Relaxed surfaces of Cr2B (Fddd)

Miller indices refer to the conventional cell with roughly a = 4.2 Å, b = 7.3 Å, c = 14.5 Å. A slab's termination, or an adsorbate's site, needn't be the most stable one. Unless it was free, the lattice is the bulk crystal's, which may come from another functional.

A (013) slab (16 B and 32 Cr atoms), relaxed in r2SCAN:
48
Lattice="4.2279 0 0 0 13.2034 0 0 0 21.3893" pbc="T T F"
B 3.678 1.742 7.279
Cr 2.603 5.128 7.254
B 0.544 8.365 7.279
Cr 1.569 11.845 7.344
Cr 1.548 1.304 7.519
Cr 2.654 7.901 7.592
Cr 3.622 10.145 7.625
Cr 0.6 3.551 7.7
Cr 0.492 6.319 7.869
Cr 3.713 12.904 7.947
B 2.763 3.046 7.971
B 1.451 9.647 7.976
B 1.545 4.876 9.246
B 2.725 11.488 9.266
Cr 3.71 1.742 9.406
Cr 0.514 8.299 9.427
Cr 3.672 4.39 9.625
Cr 0.58 11.003 9.613
Cr 1.549 0.059 9.701
Cr 2.684 6.653 9.692
Cr 2.604 9.4 9.939
Cr 1.61 2.758 9.985
B 0.597 6.209 10.097
B 3.651 12.816 10.119
B 0.597 1.361 11.293
B 3.651 7.957 11.271
Cr 1.611 4.812 11.405
Cr 2.604 11.374 11.451
Cr 2.684 0.917 11.698
Cr 1.549 7.511 11.689
Cr 3.672 3.18 11.765
Cr 0.58 9.771 11.777
Cr 3.71 5.828 11.984
Cr 0.514 12.474 11.963
B 1.545 2.694 12.144
B 2.724 9.285 12.124
B 2.763 4.524 13.419
Cr 3.712 7.869 13.443
B 1.45 11.126 13.414
Cr 0.492 1.251 13.521
Cr 0.6 4.019 13.69
Cr 3.622 10.629 13.765
Cr 2.654 12.872 13.799
Cr 1.548 6.266 13.871
Cr 1.569 8.928 14.045
Cr 2.602 2.442 14.136
B 3.678 5.828 14.111
B 0.544 12.409 14.111

A (013) slab with H added as an adsorbate (32 B, 64 Cr and 1 H atoms, net moment 0.6 μB), relaxed in r2SCAN with the first 48 atoms held:
97
Lattice="8.4558 0 0 0 13.2034 0 0 0 21.3893" pbc="T T F"
B 3.678 1.742 6.029
B 7.906 1.742 6.029
Cr 2.603 5.128 6.004
Cr 6.83 5.128 6.004
B 0.544 8.365 6.029
B 4.772 8.365 6.029
Cr 1.569 11.845 6.094
Cr 5.797 11.845 6.094
Cr 1.548 1.304 6.269
Cr 5.776 1.304 6.269
Cr 2.654 7.901 6.342
Cr 6.882 7.901 6.342
Cr 3.622 10.145 6.375
Cr 7.85 10.145 6.375
Cr 0.6 3.551 6.45
Cr 4.828 3.551 6.45
Cr 0.492 6.319 6.619
Cr 4.72 6.319 6.619
B 2.763 3.046 6.721
B 6.991 3.046 6.721
B 1.451 9.647 6.726
B 5.679 9.647 6.726
Cr 3.713 12.904 6.697
Cr 7.941 12.904 6.697
B 1.545 4.876 7.996
B 5.773 4.876 7.996
B 2.725 11.488 8.016
B 6.953 11.488 8.016
Cr 3.71 1.742 8.156
Cr 7.938 1.742 8.156
Cr 0.514 8.299 8.177
Cr 4.742 8.299 8.177
Cr 3.672 4.39 8.375
Cr 7.9 4.39 8.375
Cr 2.684 6.653 8.442
Cr 6.912 6.653 8.442
Cr 0.58 11.003 8.363
Cr 4.808 11.003 8.363
Cr 1.549 0.059 8.451
Cr 5.777 0.059 8.451
Cr 1.61 2.758 8.735
Cr 5.838 2.758 8.735
Cr 2.604 9.4 8.689
Cr 6.832 9.4 8.689
B 0.597 6.209 8.847
B 4.825 6.209 8.847
B 3.651 12.816 8.869
B 7.879 12.816 8.869
B 0.598 1.364 10.047
B 4.827 1.36 10.047
B 3.651 7.955 10.021
B 7.879 7.956 10.021
Cr 1.609 4.812 10.153
Cr 5.838 4.813 10.152
Cr 2.605 11.375 10.199
Cr 6.834 11.376 10.2
Cr 6.918 0.919 10.447
Cr 1.549 7.509 10.439
Cr 5.778 7.509 10.439
Cr 2.684 0.921 10.454
Cr 3.673 3.178 10.516
Cr 7.899 3.185 10.499
Cr 0.579 9.771 10.526
Cr 4.807 9.768 10.527
Cr 3.711 5.821 10.738
Cr 7.943 5.826 10.735
Cr 0.52 12.48 10.714
Cr 4.744 12.474 10.712
B 1.541 2.7 10.892
B 5.777 2.692 10.904
B 2.724 9.284 10.873
B 6.952 9.286 10.873
B 2.756 4.516 12.175
B 6.985 4.528 12.153
Cr 3.707 7.865 12.193
Cr 7.939 7.869 12.193
B 1.45 11.127 12.158
B 5.68 11.123 12.16
Cr 4.738 1.248 12.274
Cr 0.495 1.258 12.274
Cr 0.588 4.019 12.436
Cr 4.828 4.004 12.448
Cr 3.623 10.627 12.514
Cr 7.85 10.627 12.516
Cr 2.663 12.867 12.547
Cr 6.881 12.87 12.537
Cr 1.543 6.26 12.617
Cr 5.773 6.264 12.62
Cr 1.567 8.929 12.795
Cr 5.796 8.925 12.796
Cr 2.63 2.426 12.889
Cr 6.86 2.457 12.864
B 3.674 5.823 12.861
B 7.904 5.826 12.859
B 0.546 12.412 12.851
B 4.778 12.405 12.862
H 0.273 2.541 13.564

A (013) slab with H added as an adsorbate (32 B, 64 Cr and 1 H atoms, net moment 0.7 μB), relaxed in r2SCAN with the first 48 atoms held:
97
Lattice="8.4558 0 0 0 13.2034 0 0 0 21.3893" pbc="T T F"
B 3.678 1.742 6.029
B 7.906 1.742 6.029
Cr 2.603 5.128 6.004
Cr 6.83 5.128 6.004
B 0.544 8.365 6.029
B 4.772 8.365 6.029
Cr 1.569 11.845 6.094
Cr 5.797 11.845 6.094
Cr 1.548 1.304 6.269
Cr 5.776 1.304 6.269
Cr 2.654 7.901 6.342
Cr 6.882 7.901 6.342
Cr 3.622 10.145 6.375
Cr 7.85 10.145 6.375
Cr 0.6 3.551 6.45
Cr 4.828 3.551 6.45
Cr 0.492 6.319 6.619
Cr 4.72 6.319 6.619
B 2.763 3.046 6.721
B 6.991 3.046 6.721
B 1.451 9.647 6.726
B 5.679 9.647 6.726
Cr 3.713 12.904 6.697
Cr 7.941 12.904 6.697
B 1.545 4.876 7.996
B 5.773 4.876 7.996
B 2.725 11.488 8.016
B 6.953 11.488 8.016
Cr 3.71 1.742 8.156
Cr 7.938 1.742 8.156
Cr 0.514 8.299 8.177
Cr 4.742 8.299 8.177
Cr 3.672 4.39 8.375
Cr 7.9 4.39 8.375
Cr 2.684 6.653 8.442
Cr 6.912 6.653 8.442
Cr 0.58 11.003 8.363
Cr 4.808 11.003 8.363
Cr 1.549 0.059 8.451
Cr 5.777 0.059 8.451
Cr 1.61 2.758 8.735
Cr 5.838 2.758 8.735
Cr 2.604 9.4 8.689
Cr 6.832 9.4 8.689
B 0.597 6.209 8.847
B 4.825 6.209 8.847
B 3.651 12.816 8.869
B 7.879 12.816 8.869
B 0.596 1.36 10.042
B 4.824 1.361 10.044
B 3.65 7.946 10.024
B 7.878 7.955 10.027
Cr 5.836 4.808 10.15
Cr 1.614 4.81 10.151
Cr 2.607 11.373 10.202
Cr 6.835 11.373 10.199
Cr 2.685 0.916 10.449
Cr 6.911 0.916 10.447
Cr 1.551 7.509 10.443
Cr 5.773 7.507 10.443
Cr 3.673 3.18 10.515
Cr 7.902 3.179 10.513
Cr 0.578 9.767 10.527
Cr 4.803 9.771 10.512
Cr 3.713 5.835 10.734
Cr 7.94 5.827 10.733
Cr 0.516 12.471 10.712
Cr 4.741 12.473 10.713
B 1.544 2.692 10.893
B 5.773 2.695 10.896
B 2.72 9.289 10.87
B 6.944 9.284 10.887
B 2.764 4.531 12.168
B 6.994 4.512 12.161
Cr 3.715 7.898 12.186
Cr 7.933 7.871 12.202
B 1.457 11.117 12.164
B 5.684 11.121 12.153
Cr 0.495 1.247 12.271
Cr 4.722 1.249 12.272
Cr 0.606 4.015 12.436
Cr 4.825 4.021 12.439
Cr 3.631 10.619 12.512
Cr 7.85 10.627 12.515
Cr 2.657 12.865 12.548
Cr 6.884 12.867 12.546
Cr 1.54 6.268 12.62
Cr 5.791 6.254 12.607
B 3.682 5.844 12.846
Cr 1.558 8.922 12.802
Cr 5.794 8.933 12.806
Cr 2.606 2.443 12.886
Cr 6.831 2.436 12.887
B 7.907 5.819 12.855
B 0.549 12.401 12.859
B 4.774 12.402 12.855
H 3.995 9.064 13.559

A (013) slab with N added as an adsorbate (32 B, 64 Cr and 1 N atoms, net moment 1.9 μB), relaxed in r2SCAN with the first 48 atoms held:
97
Lattice="8.4558 0 0 0 13.2034 0 0 0 21.3893" pbc="T T F"
B 3.678 1.742 6.029
B 7.906 1.742 6.029
Cr 2.603 5.128 6.004
Cr 6.83 5.128 6.004
B 0.544 8.365 6.029
B 4.772 8.365 6.029
Cr 1.569 11.845 6.094
Cr 5.797 11.845 6.094
Cr 1.548 1.304 6.269
Cr 5.776 1.304 6.269
Cr 2.654 7.901 6.342
Cr 6.882 7.901 6.342
Cr 3.622 10.145 6.375
Cr 7.85 10.145 6.375
Cr 0.6 3.551 6.45
Cr 4.828 3.551 6.45
Cr 0.492 6.319 6.619
Cr 4.72 6.319 6.619
B 2.763 3.046 6.721
B 6.991 3.046 6.721
B 1.451 9.647 6.726
B 5.679 9.647 6.726
Cr 3.713 12.904 6.697
Cr 7.941 12.904 6.697
B 1.545 4.876 7.996
B 5.773 4.876 7.996
B 2.725 11.488 8.016
B 6.953 11.488 8.016
Cr 3.71 1.742 8.156
Cr 7.938 1.742 8.156
Cr 0.514 8.299 8.177
Cr 4.742 8.299 8.177
Cr 3.672 4.39 8.375
Cr 7.9 4.39 8.375
Cr 2.684 6.653 8.442
Cr 6.912 6.653 8.442
Cr 0.58 11.003 8.363
Cr 4.808 11.003 8.363
Cr 1.549 0.059 8.451
Cr 5.777 0.059 8.451
Cr 1.61 2.758 8.735
Cr 5.838 2.758 8.735
Cr 2.604 9.4 8.689
Cr 6.832 9.4 8.689
B 0.597 6.209 8.847
B 4.825 6.209 8.847
B 3.651 12.816 8.869
B 7.879 12.816 8.869
B 3.649 7.953 10.019
B 7.876 7.957 10.017
B 0.601 1.365 10.054
B 4.833 1.361 10.061
Cr 1.605 4.816 10.146
Cr 5.834 4.804 10.147
Cr 2.61 11.373 10.195
Cr 6.834 11.375 10.196
Cr 1.547 7.506 10.439
Cr 5.774 7.508 10.436
Cr 2.687 0.925 10.467
Cr 6.932 0.924 10.451
Cr 3.68 3.176 10.528
Cr 7.901 3.189 10.492
Cr 0.579 9.764 10.525
Cr 4.806 9.767 10.527
Cr 3.71 5.815 10.737
Cr 7.94 5.827 10.716
Cr 0.524 12.466 10.7
Cr 4.744 12.477 10.714
B 1.549 2.723 10.88
B 5.792 2.696 10.924
B 2.723 9.284 10.874
B 6.949 9.284 10.873
B 2.715 4.507 12.146
B 6.985 4.517 12.122
Cr 3.704 7.86 12.191
Cr 7.935 7.861 12.183
B 1.458 11.114 12.155
B 5.683 11.122 12.161
Cr 0.509 1.222 12.293
Cr 4.744 1.262 12.303
Cr 0.553 4.01 12.46
Cr 4.811 3.996 12.465
Cr 3.626 10.623 12.515
Cr 7.85 10.617 12.512
Cr 2.66 12.864 12.526
Cr 6.894 12.872 12.511
Cr 1.543 6.268 12.599
Cr 5.769 6.254 12.609
B 3.655 5.817 12.849
B 7.915 5.825 12.836
Cr 1.567 8.922 12.794
Cr 5.795 8.919 12.799
B 0.551 12.395 12.83
Cr 2.571 2.444 12.921
Cr 6.904 2.474 12.879
B 4.783 12.406 12.857
N 0.485 2.579 13.512
